Relaxed crystal structures

Fe2O(AsO4) (Pnma), relaxed in r2SCAN+U:
{"group": "Pnma", "cell": {"a": 7.868, "b": 6.495, "c": 7.618}, "sites": [["Fe", "4b", 0, 0, 0.5], ["Fe", "4c", 0.1799, 0.25, 0.2093], ["As", "4c", 0.8808, 0.25, 0.8775], ["O", "4c", 0.7068, 0.25, 0.0095], ["O", "4c", 0.0646, 0.25, 0.9844], ["O", "8d", 0.1325, 0.5454, 0.2587], ["O", "4c", 0.399, 0.25, 0.1227]]}

Fe2O(AsO4) (P21/c), relaxed in r2SCAN+U:
{"group": "P2_1/c", "cell": {"a": 6.004, "b": 8.379, "c": 10.284, "beta": 124.54}, "sites": [["Fe", "4e", 0.1485, 0.1334, 0.1512], ["Fe", "4e", 0.2623, 0.005, 0.5017], ["As", "4e", 0.2462, 0.7473, 0.7425], ["O", "4e", 0.1003, 0.6059, 0.5971], ["O", "4e", 0.1332, 0.7323, 0.8605], ["O", "4e", 0.1561, 0.5755, 0.1491], ["O", "4e", 0.3484, 0.0797, 0.3563], ["O", "4e", 0.411, 0.2312, 0.6419]]}
